Relaxed point defects in CuBe2GaTe4 (I-4)

Each is one defect in a periodic cell, named by the atoms that it adds and removes. Nearby atoms may have rearranged, and its site needn't be the most stable one. Unless it was free, the lattice is the bulk crystal's, which may come from another functional.

Cu in place of one Ga atom (Be12Cu7Ga5Te24, charge -2), relaxed in r2SCAN:
48
Lattice="2.9213 -8.7639 -5.8208 2.9213 8.7639 -5.8208 8.7639 -2.9213 5.8208" pbc="T T T"
Be 5.886 -2.941 -8.794
Ga 8.77 -0.02 -8.721
Be 5.838 2.913 -8.719
Te 4.515 -4.342 -7.239
Te 7.191 -1.51 -7.237
Te 4.504 1.495 -7.209
Be 5.854 -5.898 -5.86
Cu 2.925 -8.759 -5.813
Cu 2.937 -2.915 -5.817
Cu 8.811 -2.939 -5.841
Be 5.907 0.012 -5.798
Cu 8.751 2.886 -5.799
Cu 2.929 2.971 -5.806
Be 5.778 5.823 -5.787
Te 4.352 -7.186 -4.385
Te 7.328 -4.499 -4.424
Te 13.176 -4.499 -4.401
Te 4.362 -1.334 -4.397
Te 10.205 -1.341 -4.406
Te 7.297 1.358 -4.373
Te 4.387 4.477 -4.366
Be 8.73 0.029 -2.976
Be 8.769 -5.847 -2.941
Ga 5.84 -2.931 -2.902
Ga 11.704 -2.909 -2.914
Be 2.938 0.036 -2.877
Cu 5.84 2.913 -2.901
Ga 11.669 2.923 -2.881
Be 8.728 5.801 -2.869
Te 7.405 4.373 -1.456
Te 10.108 -10.255 -1.417
Te 7.436 -7.263 -1.423
Te 4.252 -4.415 -1.394
Te 10.104 -4.412 -1.419
Te 1.58 -1.418 -1.423
Te 7.418 -1.419 -1.418
Te 10.083 1.419 -1.424
Te 4.268 1.461 -1.449
Be 8.768 -8.764 -0.008
Be 8.754 -2.914 -0.004
Cu 5.8 0.013 -0.011
Be 8.75 2.975 -0.048
Te 10.251 -7.413 1.423
Te 7.275 -4.269 1.414
Te 4.407 -1.591 1.422
Te 10.249 -1.564 1.409
Te 7.283 1.582 1.391
Ga 8.766 0.017 2.915

Cu in place of one Ga atom (Be12Cu7Ga5Te24, charge -1, atomic moments summing to 0.8 μB), relaxed in r2SCAN:
48
Lattice="2.9213 -8.7639 -5.8208 2.9213 8.7639 -5.8208 8.7639 -2.9213 5.8208" pbc="T T T"
Be 5.888 -2.955 -8.766
Ga 8.767 -0.012 -8.722
Be 5.839 2.916 -8.727
Te 4.517 -4.35 -7.237
Te 7.197 -1.512 -7.236
Te 4.5 1.5 -7.222
Cu 2.924 -8.761 -5.815
Be 5.857 -5.897 -5.839
Cu 2.932 -2.921 -5.823
Cu 8.806 -2.944 -5.841
Be 5.892 0.012 -5.797
Cu 8.749 2.887 -5.811
Cu 2.924 2.966 -5.811
Be 5.8 5.825 -5.791
Te 4.352 -7.189 -4.391
Te 7.331 -4.501 -4.424
Te 13.191 -4.5 -4.396
Te 4.36 -1.34 -4.409
Te 10.196 -1.344 -4.408
Te 7.294 1.375 -4.389
Te 4.391 4.466 -4.389
Be 8.763 -5.844 -2.931
Ga 5.839 -2.929 -2.913
Ga 11.699 -2.914 -2.908
Be 2.941 0.021 -2.882
Be 8.725 0.033 -2.949
Cu 5.839 2.914 -2.887
Ga 11.68 2.929 -2.892
Be 8.74 5.814 -2.874
Te 4.269 1.461 -1.462
Te 7.414 4.376 -1.467
Te 10.106 -10.256 -1.411
Te 7.433 -7.264 -1.421
Te 4.26 -4.416 -1.407
Te 10.104 -4.412 -1.419
Te 1.58 -1.417 -1.419
Te 7.413 -1.416 -1.424
Te 10.082 1.436 -1.42
Be 8.762 -8.762 0.001
Be 8.752 -2.916 0.003
Cu 5.806 0.015 -0.012
Be 8.748 2.972 -0.009
Te 10.251 -7.412 1.419
Te 7.271 -4.272 1.411
Te 4.408 -1.578 1.417
Te 10.247 -1.564 1.409
Te 7.277 1.581 1.4
Ga 8.762 0.01 2.921

Be in place of one Te atom (Be13Cu6Ga6Te23, charge +2), relaxed in r2SCAN:
48
Lattice="2.9213 -8.7639 -5.8208 2.9213 8.7639 -5.8208 8.7639 -2.9213 5.8208" pbc="T T T"
Cu 5.944 -0.003 -11.464
Be 6.221 0.056 -8.987
Be 5.863 -2.971 -8.693
Be 5.5 3.317 -8.514
Te 4.62 1.393 -7.403
Te 4.467 -4.337 -7.236
Te 7.2 -1.517 -7.238
Be 6.154 -5.569 -6.165
Cu 8.832 -3.001 -5.797
Cu 2.93 -2.857 -5.832
Be 5.898 -0.06 -5.768
Cu 2.934 2.983 -5.785
Te 10.179 -1.306 -4.472
Te 7.368 1.367 -4.457
Te 7.304 -4.499 -4.401
Te 4.34 -1.313 -4.405
Te 4.409 4.521 -4.417
Te 13.202 -4.47 -4.343
Ga 5.612 -8.529 -3.339
Be 8.759 0.016 -2.959
Ga 5.911 2.928 -2.955
Be 8.758 -5.875 -2.945
Ga 5.839 -2.865 -2.925
Ga 11.524 -2.928 -2.948
Be 2.925 0.038 -2.927
Te 7.333 -7.294 -1.572
Te 10.171 1.416 -1.474
Te 4.285 -4.389 -1.42
Te 10.056 -4.429 -1.413
Te 1.625 -1.36 -1.37
Te 7.435 -1.387 -1.441
Te 4.325 1.428 -1.447
Te 7.477 4.42 -1.438
Te 10.214 -10.237 -1.335
Be 8.722 -8.732 -0.105
Be 8.785 2.864 -0.119
Cu 5.9 -5.842 -0.049
Be 2.985 -2.868 0.013
Be 8.746 -2.892 -0.032
Cu 5.88 0.012 0.021
Te 10.2 -7.341 1.339
Te 7.25 -4.204 1.387
Te 10.287 -1.579 1.365
Te 4.417 -1.515 1.443
Te 7.34 1.605 1.396
Ga 8.755 -5.724 2.905
Be 5.887 -2.855 2.941
Ga 8.798 -0.015 2.872

Be in place of one Te atom (Be13Cu6Ga6Te23, charge -2), loosely relaxed in r2SCAN:
48
Lattice="2.9213 -8.7639 -5.8208 2.9213 8.7639 -5.8208 8.7639 -2.9213 5.8208" pbc="T T T"
Be 5.813 -2.892 -8.767
Te 4.461 -4.331 -7.327
Te 7.181 -1.525 -7.256
Te 4.511 1.473 -7.243
Cu 3.997 -7.761 -6.053
Be 5.513 -6.12 -6.031
Be 5.831 -0.07 -5.868
Cu 8.608 -3.069 -5.773
Be 11.706 -0.03 -5.764
Cu 2.935 2.902 -5.83
Te 13.221 -4.438 -4.467
Te 7.06 -4.766 -4.412
Te 4.331 -1.402 -4.441
Te 10.158 -1.448 -4.398
Te 7.346 1.298 -4.438
Te 4.361 4.497 -4.413
Be 4.503 -6.813 -4.156
Ga 5.599 -8.499 -3.113
Be 2.926 -0.055 -2.961
Be 3.04 -5.875 -2.934
Be 8.672 -5.937 -2.896
Ga 5.771 -3.015 -2.902
Ga 11.709 -2.984 -2.898
Be 8.759 -0.044 -2.929
Ga 5.864 2.886 -2.943
Be 8.79 5.874 -2.848
Te 4.259 1.399 -1.498
Te 7.441 -7.357 -1.363
Te 10.052 -4.458 -1.44
Te 7.386 -1.468 -1.446
Te 10.086 1.413 -1.412
Te 7.401 4.392 -1.394
Te 10.223 -10.27 -1.312
Te 4.221 -4.421 -1.324
Te 1.614 -1.361 -1.345
Cu 5.885 -5.857 0.011
Cu 11.626 -5.906 -0.016
Be 8.738 -2.943 -0.018
Cu 5.79 -0.048 -0.014
Be 8.769 2.924 0.023
Be 2.984 -2.866 0.081
Te 10.229 -1.589 1.394
Te 7.226 1.569 1.377
Te 10.267 -7.453 1.512
Te 7.271 -4.258 1.452
Te 4.411 -1.546 1.534
Ga 8.71 0.012 2.887
Ga 8.791 -5.82 2.95

Be in place of one Te atom (Be13Cu6Ga6Te23, charge -4), loosely relaxed in r2SCAN:
48
Lattice="2.9213 -8.7639 -5.8208 2.9213 8.7639 -5.8208 8.7639 -2.9213 5.8208" pbc="T T T"
Cu 5.7 0.321 -11.245
Be 5.869 -2.859 -8.762
Te 4.527 -4.255 -7.277
Te 7.157 -1.438 -7.233
Te 4.477 1.5 -7.205
Cu 8.686 -2.892 -5.767
Be 5.743 -0.014 -5.807
Be 5.612 -5.861 -5.719
Be 4.847 -7.813 -5.107
Be 3.444 -6.424 -4.927
Te 13.086 -4.469 -4.364
Te 10.176 -1.313 -4.373
Te 7.305 1.346 -4.415
Te 4.37 4.558 -4.424
Te 7.204 -4.47 -4.349
Te 4.281 -1.314 -4.287
Ga 5.683 -8.589 -3.227
Be 8.721 0.035 -2.875
Ga 5.823 2.932 -2.877
Be 8.852 5.682 -2.928
Be 8.633 -5.825 -2.842
Ga 5.762 -2.918 -2.754
Ga 11.646 -2.871 -2.796
Be 2.929 0.098 -2.755
Te 10.051 -10.34 -1.434
Te 7.312 -7.291 -1.435
Te 4.153 -4.386 -1.421
Te 10.006 -4.377 -1.37
Te 7.391 -1.388 -1.357
Te 10.005 1.422 -1.36
Te 7.4 4.435 -1.36
Te 4.241 1.558 -1.278
Te 1.778 -0.962 -0.906
Be 8.74 -8.768 -0.105
Cu 5.799 -5.756 0.006
Cu 11.657 -5.769 -0.019
Cu 11.654 0.003 0.03
Be 8.695 2.895 0.03
Be 8.68 -2.92 0.103
Be 3.064 -2.819 0.086
Cu 5.8 -0.004 0.097
Te 10.502 -7.728 1.154
Te 7.385 -4.395 1.504
Te 10.227 -1.551 1.506
Te 7.202 1.617 1.511
Te 4.533 -1.677 1.581
Ga 8.719 0.026 2.992
Ga 9.285 -5.946 3.166

Be in place of one Te atom (Be13Cu6Ga6Te23, charge -3, atomic moments summing to 0.6 μB), loosely relaxed in r2SCAN:
48
Lattice="2.9213 -8.7639 -5.8208 2.9213 8.7639 -5.8208 8.7639 -2.9213 5.8208" pbc="T T T"
Be 5.874 -2.843 -8.747
Te 4.507 -4.25 -7.266
Te 7.175 -1.431 -7.231
Te 4.497 1.498 -7.192
Cu 8.696 -2.886 -5.763
Be 5.753 -0.017 -5.791
Cu 2.918 2.913 -5.771
Cu 8.704 2.981 -5.805
Be 5.611 -5.811 -5.695
Cu 2.856 -8.431 -5.57
Be 4.9 -7.8 -5.109
Be 3.483 -6.385 -4.955
Te 13.141 -4.422 -4.369
Te 7.295 1.348 -4.371
Te 4.369 4.532 -4.378
Te 7.215 -4.458 -4.347
Te 4.285 -1.326 -4.292
Te 10.18 -1.327 -4.348
Ga 5.699 -8.606 -3.202
Be 8.647 -5.821 -2.851
Be 8.756 0.047 -2.863
Be 8.809 5.705 -2.914
Ga 11.673 -2.877 -2.774
Be 2.901 0.062 -2.771
Ga 5.807 2.915 -2.827
Ga 5.769 -2.91 -2.747
Te 10.029 -10.296 -1.452
Te 7.317 -7.283 -1.432
Te 4.166 -4.4 -1.412
Te 10.018 -4.387 -1.364
Te 7.411 -1.374 -1.351
Te 10.095 1.453 -1.36
Te 7.401 4.425 -1.342
Te 4.178 1.503 -1.231
Te 1.644 -1.131 -1.046
Be 8.71 -8.764 -0.073
Cu 11.636 -5.795 0.013
Be 8.75 2.933 0.043
Be 3.032 -2.864 0.086
Be 8.698 -2.91 0.087
Cu 5.811 -0.006 0.103
Te 10.468 -7.727 1.226
Te 7.343 -4.364 1.483
Te 4.502 -1.674 1.549
Te 10.229 -1.554 1.504
Te 7.231 1.626 1.491
Ga 9.134 -5.9 3.029
Ga 8.724 0.036 2.977

Be in place of one Ga atom (Be13Cu6Ga5Te24, charge -1), relaxed in r2SCAN:
48
Lattice="2.9213 -8.7639 -5.8208 2.9213 8.7639 -5.8208 8.7639 -2.9213 5.8208" pbc="T T T"
Be 5.871 -2.951 -8.764
Ga 8.769 -0.012 -8.726
Te 4.5 -4.35 -7.235
Te 7.179 -1.484 -7.229
Te 4.503 1.504 -7.226
Be 5.876 -5.869 -5.869
Cu 8.787 -2.944 -5.857
Cu 2.925 -8.763 -5.818
Cu 2.928 -2.918 -5.815
Be 5.871 0.034 -5.791
Be 11.676 -0.007 -5.828
Cu 8.738 2.899 -5.782
Cu 2.945 2.954 -5.78
Be 5.813 5.81 -5.787
Te 4.372 -7.186 -4.415
Te 7.331 -4.496 -4.417
Te 13.168 -4.509 -4.419
Te 4.361 -1.341 -4.401
Te 10.185 -1.348 -4.413
Te 7.249 1.415 -4.314
Te 4.44 4.432 -4.312
Be 2.93 -5.85 -2.92
Be 8.756 -5.848 -2.923
Ga 5.844 -2.927 -2.9
Ga 11.698 -2.913 -2.913
Be 2.961 0.032 -2.891
Be 8.735 0.036 -2.939
Be 5.844 2.922 -2.911
Be 8.716 5.803 -2.906
Te 4.339 1.516 -1.503
Te 7.345 4.331 -1.508
Te 10.086 -10.274 -1.416
Te 7.413 -7.264 -1.404
Te 4.26 -4.419 -1.405
Te 10.105 -4.415 -1.418
Te 1.603 -1.422 -1.403
Te 7.422 -1.421 -1.411
Te 10.113 1.427 -1.407
Be 8.729 2.944 -0.051
Be 8.762 -2.92 -0.004
Cu 5.817 0.03 -0.026
Te 10.25 -7.421 1.415
Te 7.279 -4.269 1.416
Te 4.41 -1.57 1.401
Te 10.252 -1.575 1.419
Te 7.274 1.577 1.41
Ga 8.772 -5.833 2.928
Ga 8.756 -0.002 2.918

Ga in place of one Te atom (Be12Cu6Ga7Te23, charge +1), relaxed in r2SCAN:
48
Lattice="2.9213 -8.7639 -5.8208 2.9213 8.7639 -5.8208 8.7639 -2.9213 5.8208" pbc="T T T"
Ga 8.586 0.033 -8.782
Be 5.872 -2.869 -8.747
Be 5.469 3.229 -8.387
Te 4.467 -4.258 -7.325
Te 7.185 -1.533 -7.179
Te 4.491 1.443 -7.208
Be 5.784 -5.776 -6.074
Cu 8.725 -2.995 -5.768
Be 5.871 -0.032 -5.794
Be 11.632 0.011 -5.797
Cu 2.941 2.936 -5.795
Cu 8.806 2.9 -5.793
Ga 4.697 -7.401 -4.843
Te 7.214 -4.613 -4.418
Te 13.203 -4.432 -4.394
Te 10.161 -1.364 -4.397
Te 4.343 -1.346 -4.408
Te 7.347 1.343 -4.4
Te 4.379 4.517 -4.392
Be 8.712 -5.901 -2.922
Ga 5.831 -2.931 -2.93
Ga 11.63 -2.925 -2.902
Be 2.943 0.032 -2.948
Be 8.757 -0.001 -2.905
Ga 5.892 2.944 -2.91
Ga 11.668 2.966 -2.876
Be 8.791 5.858 -2.864
Te 10.136 -10.168 -1.394
Te 7.389 -7.311 -1.424
Te 4.283 -4.422 -1.371
Te 10.052 -4.435 -1.426
Te 1.684 -1.409 -1.383
Te 7.401 -1.43 -1.422
Te 4.284 1.437 -1.449
Te 10.125 1.43 -1.398
Te 7.44 4.432 -1.386
Cu 11.668 -5.815 -0.009
Be 8.746 -2.916 -0.016
Cu 5.836 -0.004 -0.002
Be 8.787 2.94 -0.01
Be 2.994 -2.901 0.09
Te 10.249 -7.4 1.42
Te 7.273 -4.241 1.436
Te 10.245 -1.573 1.4
Te 7.273 1.604 1.378
Te 4.445 -1.553 1.487
Ga 8.771 0.043 2.859
Cu 8.711 -2.996 5.661

Ga in place of one Te atom (Be12Cu6Ga7Te23, charge -1), relaxed in r2SCAN:
48
Lattice="2.9213 -8.7639 -5.8208 2.9213 8.7639 -5.8208 8.7639 -2.9213 5.8208" pbc="T T T"
Be 5.83 2.873 -8.78
Be 5.883 -2.891 -8.722
Te 4.517 -4.299 -7.279
Te 7.213 -1.498 -7.233
Te 4.502 1.505 -7.206
Be 5.751 -5.931 -5.959
Be 5.858 -0.038 -5.85
Cu 8.722 -2.962 -5.778
Be 11.655 0.052 -5.797
Cu 2.928 2.932 -5.792
Ga 4.423 -6.814 -4.382
Te 7.25 -4.582 -4.414
Te 13.184 -4.463 -4.37
Te 4.37 -1.359 -4.406
Te 10.19 -1.361 -4.393
Te 7.357 1.334 -4.432
Te 4.379 4.507 -4.398
Ga 5.627 -8.586 -3.136
Be 8.717 -5.873 -2.898
Ga 5.835 -2.964 -2.896
Ga 11.675 -2.897 -2.856
Be 2.953 0.007 -2.937
Be 8.764 -0.002 -2.919
Ga 5.875 2.899 -2.923
Te 10.115 -10.182 -1.389
Te 7.399 -7.308 -1.438
Te 4.242 -4.446 -1.41
Te 10.084 -4.427 -1.409
Te 1.657 -1.422 -1.4
Te 7.42 -1.432 -1.419
Te 4.281 1.427 -1.438
Te 10.106 1.437 -1.399
Te 7.426 4.421 -1.397
Cu 11.536 5.673 -0.218
Cu 11.678 -5.856 0.008
Cu 5.879 -5.833 -0.006
Be 2.993 -2.925 0.044
Be 8.757 -2.919 0.001
Cu 5.83 -0.02 0.012
Be 8.767 2.936 0.001
Te 7.272 -4.242 1.438
Te 10.241 -1.57 1.427
Te 7.266 1.594 1.405
Te 10.227 -7.403 1.457
Te 4.411 -1.57 1.47
Ga 8.762 -5.817 2.925
Be 5.839 -2.896 2.926
Ga 8.778 0.053 2.907

Ga in place of one Te atom (Be12Cu6Ga7Te23, charge -3), loosely relaxed in r2SCAN:
48
Lattice="2.9213 -8.7639 -5.8208 2.9213 8.7639 -5.8208 8.7639 -2.9213 5.8208" pbc="T T T"
Cu 5.874 0.104 -11.479
Be 5.851 -2.914 -8.736
Te 7.197 -1.503 -7.266
Te 4.545 -4.312 -7.23
Te 4.538 1.487 -7.25
Be 5.857 -0.06 -5.852
Be 5.805 -5.828 -5.756
Cu 2.94 -2.915 -5.796
Cu 8.771 -2.905 -5.817
Cu 2.946 2.905 -5.825
Ga 4.265 -6.992 -4.628
Te 7.38 1.308 -4.455
Te 7.36 -4.486 -4.389
Te 13.167 -4.512 -4.417
Te 10.238 -1.342 -4.41
Te 4.375 4.486 -4.406
Te 4.345 -1.325 -4.342
Ga 5.544 -8.518 -3.284
Be 2.987 -5.941 -3.061
Be 8.742 -5.867 -2.876
Ga 5.829 -2.975 -2.872
Ga 11.713 -2.928 -2.897
Be 8.784 -0.012 -2.93
Ga 5.853 2.84 -2.903
Be 2.904 0.01 -2.831
Te 7.433 -7.325 -1.462
Te 10.096 -10.31 -1.412
Te 4.226 -4.469 -1.422
Te 10.112 -4.408 -1.397
Te 7.429 -1.419 -1.41
Te 10.11 1.424 -1.421
Te 7.434 4.401 -1.419
Te 1.542 -1.354 -1.299
Te 4.227 1.468 -1.34
Be 8.783 -8.747 -0.061
Cu 5.902 -5.851 -0.046
Be 2.962 -2.916 0.003
Be 8.764 -2.915 0.018
Cu 5.803 -0.037 0.027
Be 8.748 2.898 0.006
Te 10.281 -7.473 1.396
Te 7.3 -4.279 1.418
Te 10.257 -1.566 1.448
Te 7.258 1.559 1.435
Te 4.393 -1.621 1.457
Ga 8.88 -5.84 2.912
Be 5.849 -2.927 2.876
Ga 8.762 0.007 2.981

Ga in place of one Te atom (Be12Cu6Ga7Te23, charge -2, atomic moments summing to 0.5 μB), loosely relaxed in r2SCAN:
48
Lattice="2.9213 -8.7639 -5.8208 2.9213 8.7639 -5.8208 8.7639 -2.9213 5.8208" pbc="T T T"
Be 5.841 2.801 -8.849
Be 5.867 -2.898 -8.731
Te 4.542 -4.314 -7.253
Te 7.208 -1.499 -7.253
Te 4.51 1.483 -7.223
Be 5.861 -0.057 -5.851
Be 5.789 -5.891 -5.843
Cu 2.94 -2.933 -5.801
Cu 8.752 -2.927 -5.801
Cu 2.938 2.917 -5.804
Cu 2.938 -8.691 -5.745
Ga 4.289 -6.981 -4.568
Te 7.318 -4.531 -4.413
Te 13.181 -4.482 -4.405
Te 10.222 -1.352 -4.405
Te 4.362 -1.348 -4.37
Te 7.369 1.318 -4.443
Te 4.384 4.491 -4.4
Ga 5.601 -8.536 -3.209
Be 8.733 -5.869 -2.89
Ga 5.838 -2.981 -2.895
Ga 11.695 -2.928 -2.881
Be 2.932 0.002 -2.878
Be 8.78 -0.013 -2.928
Ga 5.868 2.864 -2.91
Te 7.419 -7.314 -1.452
Te 10.112 -10.25 -1.39
Te 4.239 -4.477 -1.44
Te 10.104 -4.427 -1.399
Te 7.427 -1.434 -1.418
Te 4.265 1.443 -1.387
Te 10.113 1.431 -1.408
Te 7.431 4.411 -1.409
Te 1.593 -1.391 -1.345
Be 8.765 -8.72 -0.017
Cu 5.889 -5.843 -0.029
Be 2.984 -2.936 0.01
Be 8.768 -2.919 0.009
Cu 5.829 -0.032 0.024
Be 8.763 2.92 0.004
Te 10.256 -7.425 1.445
Te 7.287 -4.261 1.426
Te 10.251 -1.569 1.442
Te 7.276 1.57 1.425
Te 4.409 -1.606 1.452
Ga 8.809 -5.822 2.925
Be 5.845 -2.912 2.903
Ga 8.775 0.022 2.956

Ga in place of one Cu atom (Be12Cu5Ga7Te24, charge +2), loosely relaxed in r2SCAN:
48
Lattice="2.9213 -8.7639 -5.8208 2.9213 8.7639 -5.8208 8.7639 -2.9213 5.8208" pbc="T T T"
Ga 5.842 0.004 -11.63
Be 5.897 -2.936 -8.722
Ga 8.808 -0.076 -8.662
Be 5.784 2.947 -8.713
Te 4.51 -4.316 -7.228
Te 7.169 -1.5 -7.209
Te 4.501 1.508 -7.217
Be 5.877 -5.819 -5.886
Cu 2.92 -2.904 -5.818
Cu 8.754 -2.936 -5.816
Be 5.83 0.006 -5.81
Be 11.657 0.02 -5.774
Cu 2.919 2.933 -5.814
Cu 8.753 2.911 -5.828
Be 5.858 5.814 -5.776
Te 4.402 -7.159 -4.37
Te 7.314 -4.504 -4.404
Te 13.122 -4.515 -4.369
Te 4.347 -1.346 -4.4
Te 10.171 -1.344 -4.413
Te 7.323 1.346 -4.415
Te 4.353 4.494 -4.402
Be 8.766 -5.841 -2.934
Ga 5.839 -2.917 -2.9
Be 8.731 -0.006 -2.929
Be 2.951 0.051 -2.949
Ga 5.85 2.912 -2.917
Ga 11.596 2.878 -2.947
Be 8.748 5.775 -2.946
Ga 11.626 -2.844 -2.845
Te 10.089 -10.218 -1.454
Te 1.599 -1.455 -1.45
Te 7.435 -7.267 -1.417
Te 4.246 -4.416 -1.415
Te 10.101 -4.425 -1.416
Te 7.419 -1.428 -1.417
Te 4.272 1.422 -1.414
Te 10.086 1.399 -1.414
Te 7.411 4.419 -1.419
Be 8.737 2.901 -0.07
Be 8.759 -2.92 -0.028
Cu 5.857 0.002 -0.003
Te 10.248 -7.399 1.414
Te 7.272 -4.271 1.382
Te 4.434 -1.577 1.416
Te 10.258 -1.584 1.391
Te 7.288 1.579 1.408
Ga 8.852 0.05 2.856

Ga in place of one Be atom (Be11Cu6Ga7Te24, charge +1), loosely relaxed in r2SCAN:
48
Lattice="2.9213 -8.7639 -5.8208 2.9213 8.7639 -5.8208 8.7639 -2.9213 5.8208" pbc="T T T"
Be 5.834 -2.926 -8.743
Ga 8.787 -0.039 -8.691
Te 4.5 -4.346 -7.238
Te 7.168 -1.501 -7.233
Te 4.409 1.43 -7.151
Be 5.872 -5.823 -5.869
Be 11.65 -0.03 -5.86
Cu 2.942 -2.891 -5.848
Cu 8.763 -2.919 -5.82
Be 5.855 -0.03 -5.796
Cu 8.794 2.894 -5.778
Be 5.823 5.867 -5.789
Te 4.424 -7.273 -4.5
Te 7.333 -4.504 -4.415
Te 13.168 -4.503 -4.41
Te 4.362 -1.362 -4.387
Te 10.191 -1.343 -4.408
Te 7.325 1.339 -4.402
Te 4.357 4.5 -4.399
Ga 2.925 -5.853 -2.917
Be 8.759 -5.858 -2.932
Ga 11.646 -2.96 -2.942
Ga 5.901 -2.896 -2.918
Be 2.925 0.004 -2.921
Be 8.769 0.007 -2.92
Ga 5.853 2.929 -2.907
Ga 11.653 2.947 -2.872
Be 8.759 5.837 -2.915
Te 10.096 -10.26 -1.416
Te 7.416 -7.269 -1.421
Te 10.083 -4.423 -1.424
Te 1.594 -1.432 -1.419
Te 7.443 -1.402 -1.403
Te 4.274 1.429 -1.428
Te 10.097 1.428 -1.408
Te 7.423 4.422 -1.412
Te 4.346 -4.354 -1.323
Be 8.766 -2.917 -0.007
Cu 5.843 0.009 0.002
Cu 11.652 0.027 0.038
Be 8.753 2.922 -0.008
Cu 11.659 5.813 -0.031
Te 10.183 -7.345 1.33
Te 7.278 -4.253 1.422
Te 4.42 -1.572 1.423
Te 10.239 -1.578 1.428
Te 7.278 1.577 1.413
Ga 8.756 0.004 2.918

Be in place of one Cu atom (Be33Cu15Ga16Te64, charge +1), relaxed in r2SCAN:
128
Lattice="0 -11.6853 -11.6417 -11.6853 0 -11.6417 11.6853 0 -11.6417" pbc="T T T"
Te -1.339 -10.188 -30.502
Be 0.001 -11.682 -29.084
Be -0.002 -5.844 -29.1
Te -4.342 -10.348 -27.689
Te 1.501 -10.344 -27.687
Te -1.498 -7.18 -27.687
Be -2.918 -11.682 -26.18
Ga -0.002 -8.764 -26.196
Ga 5.834 -8.766 -26.196
Be -2.929 -5.85 -26.185
Be 2.92 -5.843 -26.177
Te -1.578 -10.251 -24.693
Te -7.411 -10.249 -24.7
Te 4.258 -10.25 -24.692
Te -4.263 -7.278 -24.691
Te 1.582 -7.278 -24.694
Te -1.582 -4.419 -24.689
Cu -5.831 -11.683 -23.291
Cu 0.003 -11.683 -23.291
Be -2.918 -8.765 -23.279
Be 2.92 -8.763 -23.274
Cu 0.005 -5.849 -23.288
Be 8.772 -8.765 -23.25
Be 2.917 -2.917 -23.248
Te -10.288 -10.155 -21.899
Te -4.417 -10.1 -21.869
Te 1.423 -10.101 -21.87
Te 7.253 -10.094 -21.874
Te -7.28 -7.435 -21.872
Te -1.418 -7.428 -21.871
Te 4.419 -7.42 -21.873
Te 1.427 -4.265 -21.865
Te -4.4 -4.245 -21.872
Te -1.394 -1.527 -21.899
Ga 2.92 -11.682 -20.384
Ga 8.745 -11.634 -20.361
Be -5.842 -8.766 -20.369
Be 0.004 -8.765 -20.364
Be 5.834 -8.752 -20.358
Be 11.658 -8.762 -20.366
Ga -2.916 -5.85 -20.386
Ga 2.931 -5.847 -20.368
Ga 8.756 -5.835 -20.37
Be 0.03 -2.919 -20.366
Be 5.854 -2.93 -20.358
Ga 2.944 -0.047 -20.364
Te -7.195 -10.197 -18.883
Te -1.34 -10.198 -18.878
Te 4.502 -10.197 -18.878
Te -10.341 -7.339 -18.887
Te -4.502 -7.329 -18.877
Te 1.341 -7.327 -18.874
Te 7.182 -7.327 -18.872
Te -7.179 -4.354 -18.878
Te 4.506 -4.353 -18.871
Te -1.341 -4.344 -18.887
Te -4.487 -1.485 -18.882
Te 1.341 -1.491 -18.861
Be 5.841 -11.679 -17.456
Cu -8.764 -8.763 -17.468
Cu -2.918 -8.764 -17.475
Cu 2.93 -8.755 -17.476
Cu 8.758 -8.756 -17.462
Be -5.841 -5.842 -17.458
Be 0.006 -5.837 -17.458
Be 5.845 -5.84 -17.454
Cu -2.915 -2.918 -17.467
Cu 2.932 -2.922 -17.462
Be 5.849 -0.002 -17.455
Te 1.51 -10.348 -16.064
Te -4.341 -4.504 -16.051
Te -4.33 -10.341 -16.036
Te -7.341 -7.178 -16.048
Te -1.499 -7.191 -16.04
Te 4.345 -7.177 -16.049
Te -10.18 -4.492 -16.041
Te 1.501 -4.5 -16.047
Te 7.345 -4.504 -16.048
Te -7.35 -1.341 -16.036
Te -1.497 -1.337 -16.044
Te 4.346 -1.334 -16.046
Ga 5.851 -8.754 -14.569
Ga 0.05 -8.745 -14.579
Ga -5.831 -2.918 -14.555
Ga 0.004 -2.918 -14.555
Ga 5.837 -2.929 -14.568
Ga 11.642 -2.94 -14.578
Be 2.924 -11.655 -14.54
Be -2.918 -5.84 -14.537
Be 2.932 -5.831 -14.545
Be 2.92 -0.001 -14.538
Be 8.766 -0.028 -14.54
Te -4.246 -7.294 -13.053
Te -7.435 -4.388 -13.051
Te -1.58 -4.405 -13.053
Te -4.256 -1.433 -13.052
Te 1.581 -1.432 -13.052
Te 7.415 -1.432 -13.059
Te -1.523 -10.284 -13.021
Te 1.588 -7.263 -13.05
Te 4.267 -4.405 -13.049
Te -10.158 -1.398 -13.022
Be 2.922 -8.769 -11.667
Cu -5.84 -5.841 -11.655
Be 8.768 -2.912 -11.668
Cu 5.836 0.001 -11.651
Be 0.002 -11.682 -11.64
Cu 0 -5.834 -11.649
Cu 5.846 -5.84 -11.643
Be -2.916 -2.918 -11.634
Be 2.922 -2.917 -11.639
Te -1.423 -7.416 -10.226
Te -4.415 -4.261 -10.231
Te 1.422 -4.254 -10.231
Te -7.248 -1.588 -10.233
Te -1.418 -1.581 -10.23
Te 4.42 -1.581 -10.229
Ga 2.918 -5.833 -8.746
Be -0.001 -2.918 -8.723
Be 5.845 -2.917 -8.728
Ga -2.917 -0.003 -8.743
Te -1.337 -4.354 -7.234
Te -4.498 -1.485 -7.234
Te 1.344 -1.487 -7.235
Cu -2.924 -2.927 -5.835
Cu 2.925 -2.919 -5.832
Be 0.002 0.001 -5.829
Te -1.505 -1.336 -4.419
